Relaxed surfaces of CdSn7Al16O32 (Pm)

Miller indices refer to the conventional cell with roughly a = 10.0 Å, b = 8.3 Å, c = 9.4 Å, beta = 90.0°. A slab's termination, or an adsorbate's site, needn't be the most stable one. Unless it was free, the lattice is the bulk crystal's, which may come from another functional.

A (001) slab (32 Al, 2 Cd, 64 O and 14 Sn atoms), relaxed in r2SCAN with the first 56 atoms held:
112
Lattice="8.3182 0 0 0 10.0927 0 0 0 31.8549" pbc="T T F"
Al 1.62 5.454 11.841
Al 6.699 5.454 11.841
Al 1.591 0.432 11.891
Al 6.728 0.432 11.891
O 1.603 2.189 12.044
O 6.715 2.189 12.044
O 0 4.738 12.033
O 1.594 7.192 12.013
O 6.725 7.192 12.013
O 0 9.951 12.293
O 2.685 9.737 13.042
O 5.633 9.737 13.042
O 2.65 4.704 13.079
O 5.668 4.704 13.079
O 4.159 2.258 13.297
Al 2.519 2.957 13.337
Al 5.799 2.957 13.337
O 4.159 7.303 13.284
Al 2.505 7.988 13.295
Al 5.814 7.988 13.295
Sn 4.159 0.469 14.429
Sn 4.159 5.54 14.434
O 1.972 2.517 14.919
O 6.346 2.517 14.919
O 1.947 7.576 14.889
O 6.371 7.576 14.889
Sn 0 0.706 15.347
Sn 0 5.757 15.357
Al 1.615 3.061 16.525
Al 6.703 3.061 16.525
Al 1.622 8.125 16.498
Al 6.696 8.125 16.498
O 0 2.345 16.719
O 1.547 4.811 16.732
O 6.772 4.811 16.732
O 1.578 9.86 16.749
O 6.74 9.86 16.749
O 0 7.417 16.766
O 2.653 7.352 17.719
O 5.666 7.352 17.719
O 2.639 2.296 17.757
O 5.679 2.296 17.757
O 4.159 4.901 17.909
Al 2.483 0.551 18.039
Al 5.835 0.551 18.039
Al 2.517 5.601 17.972
Al 5.801 5.601 17.972
O 4.159 9.993 18.084
Sn 4.159 3.154 19.108
Sn 4.159 8.143 19.116
O 1.799 0.102 19.577
O 6.52 0.102 19.577
O 1.995 5.189 19.563
O 6.324 5.189 19.563
Sn 0 3.408 19.995
Cd 0 8.619 20.13
O 0 2.489 7.002
O 1.674 4.872 7.417
O 6.644 4.872 7.417
O 1.802 9.758 7.411
O 6.516 9.758 7.411
Al 1.432 3.214 7.507
Al 6.886 3.214 7.507
Al 1.511 8.262 8.066
Al 6.807 8.262 8.066
O 2.573 2.297 8.442
O 5.745 2.297 8.442
O 0 7.691 8.612
Al 2.505 0.563 8.705
Al 5.813 0.563 8.705
O 4.159 4.816 8.673
Al 2.556 5.518 8.734
Al 5.763 5.518 8.734
O 2.742 7.274 8.713
O 5.576 7.274 8.713
O 4.159 10.08 8.937
Sn 4.159 3.145 9.894
Sn 4.159 8.298 10.107
O 1.818 9.995 10.21
O 6.5 9.995 10.21
O 2.032 4.873 10.267
O 6.286 4.873 10.267
Sn 0 3.065 10.753
Cd 0 8.234 10.862
Al 1.622 0.788 21.188
Al 6.696 0.788 21.188
O 1.72 2.545 21.186
O 6.598 2.545 21.186
Al 1.625 5.78 21.158
Al 6.694 5.78 21.158
O 1.667 7.534 21.178
O 6.652 7.534 21.178
O 0 5.071 21.349
O 0 0.324 21.684
O 2.71 10.059 22.312
O 5.608 10.059 22.312
O 2.64 5.015 22.408
O 5.678 5.015 22.408
Al 2.465 3.258 22.636
Al 5.853 3.258 22.636
Al 2.468 8.307 22.569
Al 5.85 8.307 22.569
O 4.159 7.656 22.715
O 4.159 2.653 22.793
Sn 4.159 0.759 23.759
Sn 4.159 5.829 23.774
O 1.581 2.566 23.943
O 6.737 2.566 23.943
O 1.595 7.879 23.978
O 6.723 7.879 23.978
Sn 0 1.417 24.343
Sn 0 8.024 25.18

A (201) slab (48 Al, 3 Cd, 96 O and 21 Sn atoms), relaxed in r2SCAN with the first 56 atoms held:
168
Lattice="8.3182 0 0 0 21.4933 0 0 0 26.0849" pbc="T T F"
Al 2.517 4.258 11.595
Al 5.801 4.258 11.595
O 1.594 8.118 11.61
O 6.725 8.118 11.61
Al 2.505 9.625 11.561
Al 5.814 9.625 11.561
Al 2.483 15.062 11.632
Al 5.835 15.062 11.632
O 1.603 18.912 11.588
O 6.715 18.912 11.588
Al 2.519 20.416 11.569
Al 5.799 20.416 11.569
O 1.547 2.791 11.66
O 6.772 2.791 11.66
O 1.578 13.552 11.666
O 6.74 13.552 11.666
O 4.159 9.274 12.149
O 4.159 3.854 12.17
O 4.159 14.776 12.218
O 4.159 20.032 12.154
O 1.972 0.073 12.741
O 6.346 0.073 12.741
O 1.995 5.431 12.747
O 6.324 5.431 12.747
O 1.947 10.8 12.715
O 6.371 10.8 12.715
O 1.799 16.17 12.789
O 6.52 16.17 12.789
Al 1.62 7.1 13.029
Al 6.699 7.1 13.029
Al 1.622 12.469 13.043
Al 6.696 12.469 13.043
Al 1.591 17.902 13.033
Al 6.728 17.902 13.033
Al 1.615 1.736 13.073
Al 6.703 1.736 13.073
O 0 6.908 13.746
O 0 17.963 13.732
O 0 1.547 13.789
O 0 12.346 13.791
Sn 4.159 4.019 14.283
O 2.65 7.797 14.298
O 5.668 7.797 14.298
Sn 4.159 9.389 14.251
O 2.653 13.14 14.323
O 5.666 13.14 14.323
Sn 4.159 14.745 14.336
O 2.685 18.505 14.291
O 5.633 18.505 14.291
Sn 4.159 20.119 14.27
O 2.639 2.421 14.351
O 5.679 2.421 14.351
Cd 0 15.861 14.431
Sn 0 4.915 14.506
Sn 0 10.296 14.524
Sn 0 21.032 14.523
O 4.159 12.727 6.299
O 2.155 10.711 7.119
O 6.163 10.711 7.119
Al 2.733 12.293 7.11
Al 5.585 12.293 7.11
O 1.581 21.467 7.246
O 6.737 21.467 7.246
O 1.697 5.435 7.296
O 6.622 5.435 7.296
O 1.587 15.988 7.267
O 6.731 15.988 7.267
Al 2.468 1.35 7.501
Al 5.85 1.35 7.501
Al 2.472 17.366 7.506
Al 5.846 17.366 7.506
Al 2.456 6.876 7.631
Al 5.862 6.876 7.631
O 4.159 1.126 7.723
O 4.159 17.128 7.77
O 4.159 6.858 7.876
O 1.997 18.792 8.205
O 6.321 18.792 8.205
O 1.958 2.735 8.254
O 6.36 2.735 8.254
O 2.033 13.309 8.274
O 6.286 13.309 8.274
O 1.672 8.125 8.414
O 6.646 8.125 8.414
Al 1.628 9.891 8.523
Al 6.69 9.891 8.523
Al 1.586 4.366 8.63
Al 6.732 4.366 8.63
Al 1.582 14.933 8.625
Al 6.736 14.933 8.625
Al 1.565 20.404 8.593
Al 6.754 20.404 8.593
O 0 10.063 9.105
O 0 4.19 9.426
O 0 14.733 9.398
O 0 20.175 9.4
O 2.675 10.285 9.929
O 5.643 10.285 9.929
Sn 4.159 11.823 9.945
O 2.623 15.657 9.945
O 5.695 15.657 9.945
O 2.643 21.064 9.899
O 5.675 21.064 9.899
Sn 4.159 1.085 10.04
O 2.658 4.963 9.954
O 5.66 4.963 9.954
Sn 4.159 17.157 10.039
Cd 0 7.981 10.088
Sn 0 2.162 10.241
Sn 4.159 6.506 10.238
Sn 0 18.212 10.249
Sn 0 12.783 10.276
O 1.537 0.285 15.93
O 6.781 0.285 15.93
O 1.544 5.615 15.922
O 6.774 5.615 15.922
O 1.538 11.013 15.919
O 6.78 11.013 15.919
O 1.618 16.355 15.873
O 6.7 16.355 15.873
Al 2.539 1.749 15.998
Al 5.779 1.749 15.998
Al 2.497 7.118 15.975
Al 5.821 7.118 15.975
Al 2.505 12.502 16.009
Al 5.813 12.502 16.009
Al 2.511 17.878 15.983
Al 5.807 17.878 15.983
O 4.159 7.08 16.536
O 4.159 1.546 16.558
O 4.159 12.489 16.57
O 4.159 17.916 16.571
O 1.795 2.903 17.048
O 6.523 2.903 17.048
O 1.637 8.277 16.986
O 6.681 8.277 16.986
O 1.622 13.66 17
O 6.696 13.66 17
O 1.6 19.037 16.99
O 6.719 19.037 16.99
Al 1.604 10.018 17.413
Al 6.714 10.018 17.413
Al 1.615 15.417 17.375
Al 6.704 15.417 17.375
Al 1.628 20.781 17.411
Al 6.69 20.781 17.411
Al 1.591 4.623 17.461
Al 6.728 4.623 17.461
Cd 0 2.076 17.966
O 0 4.456 18.14
O 0 9.88 18.144
O 0 15.32 18.106
O 0 20.795 18.121
Sn 0 7.705 18.345
O 2.662 5.486 18.445
O 5.656 5.486 18.445
O 2.69 10.801 18.425
O 5.629 10.801 18.425
Sn 0 13.16 18.381
O 2.672 16.211 18.418
O 5.646 16.211 18.418
Sn 0 18.513 18.383
O 2.657 0.046 18.501
O 5.661 0.046 18.501
Sn 4.159 6.721 18.799
Sn 4.159 1.323 18.852
Sn 4.159 12.058 18.88
Sn 4.159 17.454 18.87
